Relaxed structures from a DFT study of Cu on Si's site at the Si core of the basal 90° Shockley partial in SiC (P63mc)

They can include metastable forms and reference structures, such as a clean host or a free molecule. Learned potentials proposed many of the starting structures, and made any amorphous part.

The defect in the dipole's cell (C448CuSi447, charge +3), relaxed in r2SCAN:
896
Lattice="19.5527 -20.1928 -1.5565 17.7566 20.1928 1.5522 0 0 12.3107" pbc="T T T"
Si 8.973 -2.384 -0.186
C 8.888 -5.502 -0.065
C 17.571 -17.965 -0.009
Si 19.371 -17.339 -0.005
C 19.45 -15.449 -0.009
Si 15.943 -14.787 -0.007
Si 21.243 -14.823 -0.011
C 15.969 -12.902 -0.01
C 21.281 -12.921 -0.014
Si 14.208 -12.266 -0.012
Si 19.512 -12.286 -0.012
Si 24.852 -12.315 -0.021
C 14.204 -10.398 -0.014
C 19.519 -10.395 -0.012
C 24.864 -10.4 -0.016
Si 12.429 -9.782 -0.017
Si 17.742 -9.763 -0.012
Si 23.083 -9.759 -0.013
Si 28.432 -9.77 -0.019
C 12.411 -7.913 -0.021
C 17.72 -7.872 -0.012
C 23.077 -7.843 -0.011
C 28.44 -7.835 -0.016
Si 8.881 -7.348 -0.038
Si 14.171 -7.278 -0.014
Si 19.489 -7.242 -0.011
Si 24.859 -7.206 -0.012
Si 30.235 -7.22 -0.018
C 14.131 -5.403 -0.01
C 19.437 -5.351 -0.009
C 24.835 -5.281 -0.008
C 30.26 -5.297 -0.019
Si 10.643 -4.884 -0.02
Si 5.406 -4.81 -0.022
Si 15.874 -4.746 -0.007
Si 21.199 -4.711 -0.01
Si 32.083 -4.705 -0.009
Si 26.622 -4.626 0.009
C 10.652 -3.054 -0.009
C 5.485 -2.925 -0.019
C 15.777 -2.855 0.001
C 21.09 -2.813 -0.012
C 32.162 -2.793 -0.008
Si 13.989 -2.253 0.003
Si 3.785 -2.238 0.012
Si 19.265 -2.2 -0.006
Si 30.385 -2.151 -0.01
Si 24.654 -2.118 0.007
C 13.79 -0.365 0.028
C 19.063 -0.314 -0.002
C 35.985 -0.303 0.001
C 30.653 -0.247 -0.02
C 26.583 -2.646 0.058
C 4.047 -0.346 0.073
Si 5.93 0.243 0.124
Si 11.992 0.229 0.071
Si 27.205 0.564 0.424
Si 9.405 0.205 1.202
C 8.069 -3.026 1.361
Si 25.083 0.544 1.43
C 8.968 2.095 1.413
C 20.224 -17.98 1.537
C 22.116 -15.466 1.53
C 16.805 -15.43 1.529
Si 23.919 -14.853 1.522
Si 18.587 -14.804 1.529
C 13.325 -12.876 1.527
C 18.622 -12.911 1.527
C 23.951 -12.94 1.52
Si 16.859 -12.275 1.527
Si 22.178 -12.297 1.525
C 11.549 -10.404 1.523
C 16.859 -10.395 1.526
C 22.189 -10.395 1.525
C 27.538 -10.411 1.519
Si 9.771 -9.799 1.519
Si 15.085 -9.77 1.525
Si 20.408 -9.762 1.527
Si 25.759 -9.762 1.522
C 9.763 -7.939 1.509
C 15.063 -7.89 1.524
C 20.391 -7.861 1.528
C 25.761 -7.834 1.526
Si 11.528 -7.319 1.524
Si 16.824 -7.254 1.528
Si 22.166 -7.23 1.528
Si 27.546 -7.201 1.525
C 6.254 -5.454 1.515
C 11.508 -5.461 1.528
C 16.774 -5.369 1.531
C 22.121 -5.33 1.529
C 27.555 -5.266 1.53
Si 8.027 -4.874 1.456
Si 13.241 -4.784 1.529
Si 18.527 -4.726 1.531
Si 23.89 -4.682 1.528
Si 29.384 -4.672 1.533
C 2.881 -2.87 1.542
C 13.169 -2.895 1.541
C 18.419 -2.831 1.536
C 23.783 -2.78 1.525
C 29.455 -2.766 1.54
Si 6.369 -2.357 1.526
Si 11.395 -2.309 1.526
Si 16.612 -2.216 1.542
Si 21.94 -2.178 1.528
Si 33.114 -2.185 1.539
C 21.707 -0.293 1.523
C 33.339 -0.285 1.532
Si 19.899 0.33 1.536
Si 35.16 0.34 1.54
C 14.387 2.178 1.55
C 19.731 2.22 1.539
C 24.912 2.394 1.548
Si 5.18 2.796 1.545
Si 10.753 2.756 1.515
Si 16.156 2.822 1.545
Si 21.465 2.871 1.535
C 5.245 4.696 1.535
C 10.688 4.659 1.53
C 16.071 4.712 1.541
C 21.399 4.751 1.54
C 31.921 4.783 1.546
Si 7.055 5.305 1.508
Si 12.47 5.314 1.538
Si 17.838 5.357 1.541
Si 23.141 5.415 1.543
Si 28.425 5.476 1.546
C 7.075 7.228 1.525
C 12.444 7.226 1.539
C 17.8 7.251 1.541
C 23.119 7.287 1.541
C 28.426 7.33 1.54
Si 10.654 7.849 1.536
Si 16.012 7.87 1.541
Si 21.339 7.893 1.54
Si 26.651 7.928 1.54
C 10.657 9.771 1.539
C 16.006 9.765 1.542
C 21.328 9.767 1.54
C 26.643 9.781 1.533
Si 14.228 10.4 1.542
Si 19.555 10.398 1.542
Si 24.864 10.389 1.536
C 14.248 12.31 1.545
C 19.569 12.288 1.544
C 24.864 12.253 1.533
Si 16.038 12.928 1.546
Si 21.345 12.901 1.541
C 16.089 14.826 1.549
C 21.385 14.782 1.543
Si 17.888 15.449 1.55
Si 27.669 -2.108 1.588
C 11.157 -0.42 1.593
C 1.332 -0.317 1.555
C 16.404 -0.33 1.561
Si 3.147 0.303 1.57
Si 14.574 0.286 1.584
Si 29.952 0.407 1.561
C 3.346 2.194 1.553
C 30.091 2.291 1.56
Si 31.868 2.907 1.554
Si 26.648 3.024 1.586
C 26.663 4.864 1.565
C 17.993 17.348 1.557
Si 16.247 17.992 1.556
C 28.204 -0.247 1.729
C 6.741 -0.522 1.759
C 8.274 -0.526 2.471
Si 8.806 -2.355 2.905
Si 8.88 -7.335 3.043
C 8.877 -5.477 3.019
Si 10.616 -4.828 3.048
C 26.565 -2.707 3.038
Si 24.675 -2.128 3.034
C 24.382 -0.239 2.998
Si 22.547 0.364 3.042
Si 7.941 2.718 2.971
C 7.953 4.641 3.025
C 17.569 -17.963 3.073
Si 19.367 -17.338 3.074
C 19.449 -15.447 3.069
Si 15.956 -14.772 3.068
Si 21.241 -14.822 3.067
C 15.977 -12.892 3.067
C 21.28 -12.92 3.064
Si 14.213 -12.265 3.066
Si 19.511 -12.286 3.066
Si 24.853 -12.317 3.057
C 14.206 -10.399 3.065
C 19.519 -10.395 3.066
C 24.865 -10.401 3.061
Si 12.432 -9.787 3.062
Si 17.742 -9.764 3.066
Si 23.083 -9.762 3.064
Si 28.432 -9.769 3.06
C 12.417 -7.923 3.058
C 17.72 -7.872 3.067
C 23.075 -7.847 3.066
C 28.44 -7.833 3.066
Si 14.173 -7.279 3.062
Si 19.488 -7.242 3.067
Si 24.854 -7.21 3.065
Si 30.233 -7.217 3.073
C 14.134 -5.404 3.064
C 19.437 -5.351 3.07
C 24.828 -5.293 3.063
C 30.258 -5.291 3.084
Si 5.406 -4.816 3.064
Si 15.874 -4.745 3.07
Si 21.199 -4.711 3.068
Si 32.084 -4.703 3.076
Si 26.615 -4.643 3.055
C 5.491 -2.939 3.073
C 10.574 -2.935 3.056
C 15.774 -2.852 3.078
C 21.091 -2.812 3.072
C 32.17 -2.798 3.087
Si 3.78 -2.247 3.082
Si 13.98 -2.246 3.085
Si 19.268 -2.201 3.075
Si 30.404 -2.123 3.085
C 13.705 -0.365 3.14
C 3.964 -0.349 3.113
C 19.074 -0.314 3.079
C 35.989 -0.302 3.087
C 30.781 -0.239 3.073
Si 5.762 0.24 3.148
Si 0.5 0.323 3.1
Si 17.257 0.313 3.089
Si 32.556 0.372 3.087
C 6.064 2.131 3.068
C 11.665 2.12 3.086
C 17.079 2.204 3.083
C 22.355 2.248 3.077
C 32.71 2.259 3.083
C 27.535 2.385 3.115
Si 2.486 2.831 3.095
Si 13.455 2.782 3.089
Si 18.827 2.845 3.078
Si 24.057 2.946 3.085
Si 34.492 2.877 3.083
Si 29.29 3.018 3.085
C 13.379 4.681 3.08
C 18.746 4.729 3.079
C 24.03 4.809 3.092
C 29.301 4.859 3.078
Si 9.758 5.276 3.064
Si 15.157 5.335 3.081
Si 20.499 5.378 3.079
Si 25.772 5.471 3.091
Si 31.076 5.451 3.082
C 9.757 7.207 3.074
C 15.123 7.238 3.08
C 20.466 7.263 3.079
C 25.768 7.324 3.082
Si 7.977 7.857 3.067
Si 13.333 7.858 3.08
Si 18.681 7.88 3.08
Si 23.989 7.915 3.08
Si 29.313 7.934 3.078
C 13.332 9.766 3.082
C 18.671 9.766 3.08
C 23.981 9.774 3.077
Si 11.553 10.412 3.08
Si 16.897 10.399 3.081
Si 22.207 10.396 3.078
C 11.567 12.34 3.084
C 16.915 12.298 3.084
C 22.214 12.273 3.079
Si 13.366 12.944 3.085
Si 18.697 12.919 3.084
Si 23.987 12.873 3.072
C 18.748 14.809 3.087
C 13.407 14.85 3.089
Si 20.536 15.428 3.085
Si 15.221 15.463 3.09
C 15.319 17.366 3.095
Si 18.905 17.979 3.097
Si 11.822 0.22 3.187
Si 27.829 0.579 3.343
Si 8.338 0.214 4.293
C 8.055 -3.005 4.495
C 8.795 2.081 4.503
C 20.22 -17.978 4.613
Si 22.034 -17.359 4.614
C 22.114 -15.465 4.605
C 16.801 -15.432 4.608
Si 23.918 -14.851 4.597
Si 18.585 -14.806 4.609
C 13.324 -12.879 4.605
C 18.621 -12.912 4.606
C 23.951 -12.94 4.596
Si 16.859 -12.275 4.607
Si 22.177 -12.298 4.602
C 11.548 -10.407 4.602
C 16.859 -10.395 4.606
C 22.189 -10.396 4.603
C 27.537 -10.412 4.596
Si 9.772 -9.801 4.595
Si 15.085 -9.769 4.604
Si 20.408 -9.762 4.605
Si 25.758 -9.763 4.6
C 9.765 -7.942 4.582
C 15.062 -7.888 4.603
C 20.392 -7.86 4.606
C 25.758 -7.834 4.603
Si 11.527 -7.317 4.588
Si 16.824 -7.254 4.606
Si 22.168 -7.229 4.605
Si 27.541 -7.195 4.604
C 6.255 -5.461 4.597
C 11.507 -5.456 4.581
C 16.773 -5.37 4.609
C 22.127 -5.325 4.606
C 27.531 -5.254 4.608
Si 8.018 -4.865 4.555
Si 13.247 -4.795 4.603
Si 18.526 -4.727 4.609
Si 23.901 -4.68 4.602
Si 29.333 -4.622 4.606
C 2.883 -2.864 4.623
C 13.183 -2.916 4.613
C 18.418 -2.833 4.613
C 23.819 -2.764 4.6
C 29.323 -2.627 4.607
Si 11.414 -2.363 4.626
Si 6.373 -2.298 4.609
Si 16.613 -2.217 4.617
Si 21.958 -2.183 4.606
Si 33.122 -2.177 4.618
Si 27.376 -2.113 4.616
C 1.345 -0.317 4.649
C 16.417 -0.331 4.625
C 21.746 -0.294 4.601
C 26.825 -0.271 4.607
C 33.348 -0.281 4.63
Si 14.599 0.288 4.641
Si 19.907 0.332 4.615
Si 35.156 0.341 4.629
Si 25.102 0.409 4.563
Si 29.978 0.569 4.555
C 3.361 2.188 4.638
C 14.403 2.18 4.623
C 19.731 2.219 4.62
C 24.966 2.295 4.608
C 30.151 2.409 4.616
Si 10.684 2.683 4.598
Si 5.2 2.781 4.629
Si 16.164 2.825 4.621
Si 21.463 2.871 4.613
Si 26.661 3.018 4.613
Si 31.907 2.954 4.618
C 10.655 4.619 4.609
C 5.252 4.686 4.616
C 16.075 4.714 4.619
C 21.398 4.75 4.62
C 31.943 4.817 4.619
C 26.663 4.855 4.624
Si 7.062 5.291 4.587
Si 12.452 5.294 4.615
Si 17.84 5.358 4.618
Si 23.138 5.421 4.621
Si 28.427 5.474 4.619
C 7.078 7.22 4.603
C 12.436 7.215 4.617
C 17.801 7.251 4.619
C 23.118 7.289 4.621
C 28.426 7.328 4.617
Si 10.652 7.85 4.613
Si 16.013 7.87 4.619
Si 21.337 7.894 4.619
Si 26.651 7.928 4.619
C 10.657 9.771 4.617
C 16.007 9.766 4.62
C 21.327 9.768 4.618
C 26.642 9.78 4.613
Si 14.229 10.401 4.62
Si 19.554 10.398 4.62
Si 24.866 10.392 4.614
C 14.248 12.311 4.623
C 19.568 12.287 4.622
C 24.865 12.258 4.61
Si 16.039 12.928 4.624
Si 21.344 12.9 4.619
C 16.09 14.826 4.628
C 21.384 14.78 4.622
Si 17.889 15.45 4.628
C 17.995 17.35 4.636
Si 16.249 17.992 4.637
C 6.59 -0.402 4.689
Si 3.174 0.298 4.671
C 11.026 -0.533 4.836
C 9.483 -0.554 5.512
Si 8.973 -2.384 5.97
Si 27.595 0.576 6.006
C 19.448 -15.449 6.148
Si 15.941 -14.788 6.145
Si 21.242 -14.824 6.146
C 15.968 -12.903 6.144
C 21.28 -12.922 6.143
Si 14.208 -12.267 6.144
Si 19.511 -12.287 6.144
Si 24.851 -12.315 6.135
C 14.203 -10.399 6.143
C 19.519 -10.396 6.144
C 24.863 -10.401 6.139
Si 12.429 -9.784 6.14
Si 17.742 -9.764 6.145
Si 23.082 -9.762 6.142
Si 28.432 -9.769 6.136
C 12.411 -7.914 6.135
C 17.721 -7.872 6.145
C 23.073 -7.848 6.144
C 28.439 -7.833 6.141
Si 8.881 -7.348 6.118
Si 14.171 -7.279 6.142
Si 19.489 -7.242 6.145
Si 24.853 -7.213 6.143
Si 30.23 -7.213 6.137
C 8.888 -5.502 6.091
C 14.13 -5.404 6.146
C 19.439 -5.35 6.147
C 24.825 -5.295 6.146
C 30.251 -5.282 6.136
Si 10.643 -4.884 6.135
Si 5.406 -4.811 6.134
Si 15.874 -4.747 6.148
Si 21.201 -4.712 6.145
Si 32.075 -4.694 6.144
C 10.652 -3.054 6.146
C 5.486 -2.925 6.137
C 21.095 -2.812 6.146
C 32.145 -2.781 6.143
Si 30.366 -2.112 6.136
C 24.381 -0.257 6.15
C 30.651 -0.211 6.138
Si 32.499 0.381 6.146
C 11.691 2.121 6.142
C 27.535 2.384 6.132
Si 7.952 2.721 6.09
Si 24.077 2.934 6.129
Si 29.297 3.01 6.148
C 7.956 4.644 6.125
Si 9.758 5.28 6.144
Si 7.977 7.857 6.145
C 17.562 -17.965 6.151
Si 19.366 -17.34 6.152
Si 26.612 -4.651 6.162
C 15.777 -2.856 6.156
C 26.552 -2.716 6.191
Si 13.989 -2.253 6.158
Si 3.785 -2.238 6.168
Si 19.268 -2.202 6.151
Si 24.67 -2.156 6.162
C 13.79 -0.366 6.183
C 4.048 -0.346 6.229
C 19.073 -0.314 6.157
C 35.984 -0.302 6.168
Si 11.992 0.229 6.226
Si 0.489 0.324 6.178
Si 17.246 0.312 6.167
Si 22.519 0.369 6.151
C 6.095 2.14 6.185
C 17.076 2.203 6.163
C 22.367 2.248 6.154
C 32.694 2.261 6.161
Si 13.467 2.794 6.153
Si 18.827 2.844 6.159
Si 34.484 2.875 6.163
C 13.384 4.688 6.155
C 18.745 4.728 6.158
C 24.039 4.792 6.156
C 29.298 4.851 6.159
Si 15.16 5.338 6.155
Si 20.498 5.377 6.158
Si 31.075 5.448 6.156
Si 25.783 5.45 6.162
C 9.758 7.209 6.151
C 15.124 7.24 6.157
C 20.465 7.261 6.158
C 25.773 7.31 6.161
Si 13.333 7.857 6.155
Si 18.681 7.88 6.158
Si 23.992 7.909 6.159
Si 29.312 7.93 6.157
C 13.332 9.765 6.157
C 18.672 9.765 6.159
C 23.984 9.77 6.154
Si 11.554 10.409 6.157
Si 16.897 10.399 6.16
Si 22.209 10.393 6.156
C 11.571 12.333 6.162
C 16.916 12.299 6.162
C 22.215 12.27 6.157
Si 13.367 12.944 6.164
Si 18.698 12.919 6.162
Si 23.989 12.869 6.151
C 13.41 14.85 6.169
C 18.748 14.81 6.166
Si 20.536 15.431 6.164
Si 15.222 15.463 6.168
C 15.323 17.365 6.175
Si 18.907 17.98 6.179
Si 5.93 0.243 6.28
Si 9.405 0.205 7.357
C 8.069 -3.026 7.517
C 27.982 -0.226 7.541
Si 8.027 -4.874 7.611
C 8.967 2.095 7.568
C 20.222 -17.981 7.692
Si 22.038 -17.362 7.694
C 22.115 -15.467 7.686
C 16.794 -15.434 7.686
Si 23.918 -14.853 7.677
Si 18.582 -14.807 7.685
C 13.322 -12.887 7.683
C 18.618 -12.913 7.683
C 23.951 -12.941 7.676
Si 16.855 -12.279 7.683
Si 22.177 -12.298 7.681
C 11.548 -10.41 7.679
C 16.858 -10.398 7.682
C 22.189 -10.395 7.682
C 27.538 -10.411 7.675
Si 9.772 -9.802 7.675
Si 15.085 -9.772 7.682
Si 20.408 -9.763 7.683
Si 25.759 -9.763 7.678
C 9.764 -7.941 7.664
C 15.063 -7.892 7.68
C 20.391 -7.862 7.684
C 25.76 -7.835 7.681
Si 11.529 -7.32 7.679
Si 16.824 -7.255 7.683
Si 22.166 -7.232 7.683
Si 27.545 -7.2 7.684
C 6.254 -5.455 7.67
C 11.508 -5.462 7.683
C 16.774 -5.37 7.686
C 22.121 -5.331 7.685
C 27.549 -5.268 7.69
Si 13.241 -4.784 7.684
Si 18.526 -4.727 7.686
Si 23.892 -4.689 7.686
Si 29.368 -4.661 7.685
C 2.881 -2.87 7.698
C 13.168 -2.895 7.696
C 18.418 -2.833 7.69
C 23.793 -2.782 7.69
C 29.416 -2.737 7.687
Si 6.37 -2.357 7.682
Si 11.395 -2.309 7.681
Si 16.61 -2.217 7.697
Si 21.945 -2.187 7.689
Si 33.098 -2.181 7.69
Si 27.605 -2.113 7.673
C 11.156 -0.42 7.747
C 1.334 -0.317 7.712
C 16.401 -0.331 7.714
C 21.729 -0.295 7.692
C 33.305 -0.281 7.694
Si 3.148 0.303 7.726
Si 14.572 0.286 7.738
Si 19.9 0.33 7.696
Si 35.144 0.341 7.702
Si 29.839 0.445 7.675
Si 24.956 0.527 7.677
C 3.347 2.193 7.709
C 14.387 2.178 7.705
C 19.739 2.22 7.697
C 24.956 2.332 7.689
C 30.068 2.306 7.693
Si 5.18 2.796 7.701
Si 10.753 2.756 7.67
Si 16.155 2.822 7.701
Si 21.472 2.874 7.695
Si 31.857 2.908 7.693
Si 26.694 2.96 7.706
C 5.245 4.696 7.691
C 10.688 4.659 7.685
C 16.071 4.712 7.696
C 21.402 4.749 7.697
C 26.673 4.82 7.702
C 31.916 4.783 7.697
Si 7.055 5.305 7.663
Si 12.469 5.314 7.694
Si 17.837 5.357 7.696
Si 23.146 5.406 7.698
Si 28.429 5.462 7.7
C 7.075 7.228 7.68
C 12.443 7.226 7.695
C 17.799 7.251 7.696
C 23.122 7.278 7.697
C 28.426 7.319 7.697
Si 10.654 7.849 7.691
Si 16.011 7.87 7.697
Si 21.34 7.89 7.696
Si 26.652 7.922 7.697
C 10.656 9.771 7.695
C 16.006 9.765 7.698
C 21.329 9.764 7.695
C 26.644 9.777 7.69
Si 14.228 10.4 7.698
Si 19.556 10.397 7.697
Si 24.866 10.387 7.692
C 14.248 12.311 7.702
C 19.57 12.287 7.699
C 24.865 12.251 7.688
Si 16.038 12.928 7.702
Si 21.346 12.9 7.696
C 16.089 14.826 7.707
C 21.386 14.781 7.699
Si 17.888 15.449 7.706
C 17.993 17.348 7.715
Si 16.246 17.993 7.714
C 6.741 -0.522 7.914
C 8.274 -0.526 8.626
Si 8.806 -2.355 9.06
Si 7.941 2.718 9.127
C 17.559 -17.965 9.225
Si 19.364 -17.339 9.227
C 19.445 -15.449 9.224
Si 15.945 -14.784 9.226
Si 21.24 -14.823 9.222
C 15.969 -12.903 9.223
C 21.279 -12.921 9.22
Si 14.207 -12.272 9.223
Si 19.51 -12.287 9.222
Si 24.854 -12.317 9.212
C 14.205 -10.404 9.22
C 19.519 -10.396 9.222
C 24.865 -10.401 9.217
Si 12.432 -9.789 9.217
Si 17.741 -9.765 9.222
Si 23.084 -9.76 9.22
Si 28.431 -9.769 9.216
C 12.418 -7.924 9.213
C 17.72 -7.873 9.222
C 23.077 -7.845 9.221
C 28.439 -7.833 9.223
Si 8.881 -7.336 9.198
Si 14.173 -7.28 9.217
Si 19.488 -7.243 9.223
Si 24.858 -7.207 9.221
Si 30.232 -7.216 9.225
C 8.877 -5.478 9.174
C 14.133 -5.405 9.219
C 19.437 -5.352 9.225
C 24.836 -5.285 9.222
C 30.253 -5.288 9.233
Si 5.407 -4.816 9.22
Si 10.616 -4.828 9.204
Si 15.873 -4.745 9.225
Si 21.199 -4.714 9.224
Si 32.077 -4.7 9.228
Si 26.625 -4.627 9.22
C 5.491 -2.939 9.228
C 10.574 -2.935 9.211
C 15.773 -2.852 9.233
C 21.089 -2.816 9.226
C 32.148 -2.787 9.236
C 26.589 -2.661 9.215
Si 3.781 -2.248 9.237
Si 13.979 -2.246 9.24
Si 19.264 -2.202 9.229
Si 24.689 -2.152 9.212
Si 30.367 -2.147 9.237
C 19.064 -0.316 9.229
C 24.439 -0.258 9.219
C 35.985 -0.303 9.24
C 30.613 -0.24 9.225
Si 17.251 0.312 9.241
Si 22.53 0.368 9.231
Si 32.513 0.381 9.231
C 6.065 2.13 9.224
C 11.664 2.12 9.241
C 17.078 2.204 9.236
C 22.375 2.247 9.234
C 32.675 2.258 9.24
Si 13.454 2.782 9.244
Si 18.827 2.846 9.233
Si 34.478 2.875 9.238
Si 29.271 2.976 9.234
C 7.953 4.641 9.181
C 13.379 4.681 9.235
C 18.745 4.73 9.233
C 24.043 4.788 9.241
C 29.295 4.833 9.239
Si 9.758 5.276 9.219
Si 15.156 5.335 9.236
Si 20.499 5.378 9.234
Si 25.791 5.437 9.246
Si 31.069 5.437 9.235
C 9.757 7.207 9.229
C 15.122 7.239 9.236
C 20.465 7.262 9.234
C 25.775 7.3 9.235
Si 7.977 7.857 9.223
Si 13.332 7.858 9.235
Si 18.681 7.88 9.235
Si 23.995 7.905 9.234
Si 29.311 7.925 9.236
C 13.331 9.767 9.237
C 18.672 9.765 9.235
C 23.985 9.767 9.231
Si 11.552 10.413 9.234
Si 16.897 10.399 9.237
Si 22.21 10.392 9.234
C 11.565 12.343 9.237
C 16.916 12.298 9.239
C 22.216 12.27 9.234
Si 13.364 12.948 9.239
Si 18.698 12.918 9.239
Si 23.989 12.871 9.227
C 18.749 14.809 9.243
C 13.402 14.856 9.242
Si 20.536 15.428 9.24
Si 15.216 15.466 9.244
C 15.308 17.371 9.249
C 13.704 -0.365 9.295
C 3.966 -0.35 9.268
Si 5.763 0.24 9.303
Si 11.821 0.22 9.342
Si 0.499 0.322 9.254
Cu 27.598 0.438 9.309
C 27.525 2.412 9.273
Si 24.087 2.929 9.264
Si 18.905 17.979 9.253
Si 8.338 0.214 10.449
Si 9.772 -9.802 10.749
C 9.764 -7.943 10.736
Si 11.527 -7.318 10.742
C 11.507 -5.456 10.736
Si 8.019 -4.865 10.71
C 8.055 -3.005 10.651
C 8.795 2.081 10.658
Si 7.063 5.291 10.742
C 20.22 -17.979 10.765
Si 22.035 -17.359 10.768
C 22.114 -15.465 10.759
C 16.798 -15.434 10.764
Si 23.918 -14.851 10.752
Si 18.584 -14.806 10.764
C 13.321 -12.888 10.763
C 18.619 -12.913 10.761
C 23.951 -12.94 10.751
Si 16.856 -12.279 10.762
Si 22.177 -12.297 10.757
C 11.549 -10.408 10.755
C 16.858 -10.398 10.76
C 22.19 -10.394 10.758
C 27.537 -10.412 10.752
Si 15.084 -9.77 10.758
Si 20.409 -9.762 10.76
Si 25.759 -9.762 10.756
C 15.062 -7.889 10.758
C 20.393 -7.86 10.761
C 25.76 -7.832 10.76
Si 16.823 -7.254 10.761
Si 22.169 -7.228 10.761
Si 27.542 -7.193 10.761
C 6.255 -5.461 10.752
C 16.773 -5.37 10.764
C 22.127 -5.326 10.762
C 27.535 -5.246 10.768
Si 13.247 -4.795 10.758
Si 18.525 -4.728 10.764
Si 23.901 -4.678 10.761
Si 29.342 -4.635 10.767
C 2.883 -2.865 10.778
C 13.183 -2.916 10.768
C 18.416 -2.833 10.767
C 23.817 -2.771 10.758
C 29.349 -2.662 10.774
Si 11.414 -2.362 10.781
Si 6.373 -2.298 10.764
Si 16.611 -2.217 10.772
Si 21.951 -2.184 10.761
Si 33.114 -2.184 10.768
Si 27.462 -2.062 10.796
C 6.591 -0.402 10.845
C 1.347 -0.317 10.801
C 16.413 -0.331 10.779
C 21.709 -0.299 10.75
C 33.32 -0.282 10.766
Si 3.175 0.298 10.825
Si 14.597 0.288 10.795
Si 19.891 0.33 10.763
Si 35.149 0.34 10.774
Si 25.193 0.423 10.783
Si 30.066 0.539 10.771
C 3.361 2.188 10.792
C 14.402 2.18 10.778
C 19.731 2.22 10.77
C 24.971 2.293 10.791
C 30.085 2.346 10.792
Si 10.684 2.683 10.754
Si 5.2 2.781 10.784
Si 16.163 2.825 10.775
Si 21.464 2.872 10.773
Si 31.883 2.933 10.785
Si 26.679 2.962 10.825
C 10.655 4.619 10.765
C 5.253 4.686 10.771
C 16.075 4.714 10.773
C 21.399 4.751 10.771
C 26.671 4.827 10.79
C 31.92 4.794 10.779
Si 12.452 5.294 10.771
Si 17.839 5.358 10.773
Si 23.141 5.418 10.774
Si 28.428 5.451 10.785
C 7.078 7.22 10.758
C 12.435 7.215 10.772
C 17.801 7.252 10.773
C 23.119 7.286 10.77
C 28.428 7.314 10.776
Si 10.652 7.85 10.768
Si 16.012 7.87 10.774
Si 21.338 7.893 10.772
Si 26.652 7.918 10.773
C 10.656 9.772 10.771
C 16.006 9.766 10.775
C 21.328 9.766 10.772
C 26.644 9.773 10.765
Si 14.228 10.402 10.774
Si 19.555 10.398 10.775
Si 24.867 10.388 10.768
C 14.248 12.313 10.776
C 19.569 12.287 10.777
C 24.866 12.255 10.765
Si 16.039 12.929 10.778
Si 21.344 12.899 10.774
C 16.089 14.827 10.781
C 21.385 14.779 10.777
Si 17.888 15.45 10.782
C 17.992 17.351 10.79
Si 16.244 17.993 10.789
C 11.027 -0.533 10.991
C 27.063 -0.169 11.03
C 9.483 -0.554 11.668
Si 7.952 2.721 12.246
C 24.289 -0.253 12.26
Si 0.49 0.323 12.327
Si 17.242 0.312 12.321
Si 22.514 0.357 12.287
Si 32.532 0.378 12.309
C 6.096 2.14 12.34
C 11.692 2.121 12.297
C 17.074 2.204 12.316
C 22.356 2.247 12.304
C 32.689 2.256 12.317
Si 13.467 2.794 12.308
Si 18.825 2.844 12.313
Si 24.062 2.946 12.311
Si 34.485 2.875 12.319
C 7.956 4.644 12.28
C 13.384 4.687 12.31
C 18.745 4.729 12.312
C 24.031 4.806 12.307
C 29.292 4.822 12.325
Si 9.759 5.28 12.299
Si 15.16 5.338 12.311
Si 20.499 5.377 12.312
Si 31.063 5.434 12.322
Si 25.779 5.45 12.325
C 9.758 7.209 12.306
C 15.125 7.24 12.312
C 20.465 7.262 12.311
C 25.772 7.311 12.312
Si 7.977 7.857 12.3
Si 13.333 7.857 12.31
Si 18.681 7.88 12.313
Si 23.992 7.908 12.311
Si 29.312 7.929 12.313
C 13.333 9.765 12.312
C 18.671 9.766 12.313
C 23.983 9.77 12.308
Si 11.554 10.408 12.311
Si 16.896 10.399 12.314
Si 22.209 10.393 12.311
C 11.571 12.332 12.314
C 16.915 12.299 12.317
C 22.215 12.27 12.312
Si 13.367 12.943 12.316
Si 18.698 12.919 12.316
Si 23.989 12.869 12.306
C 18.748 14.81 12.32
C 13.41 14.851 12.319
Si 20.536 15.431 12.318
Si 15.221 15.463 12.321
C 15.318 17.367 12.326
Si 18.907 17.979 12.332
C 27.507 2.376 12.39
Si 29.253 2.965 12.358
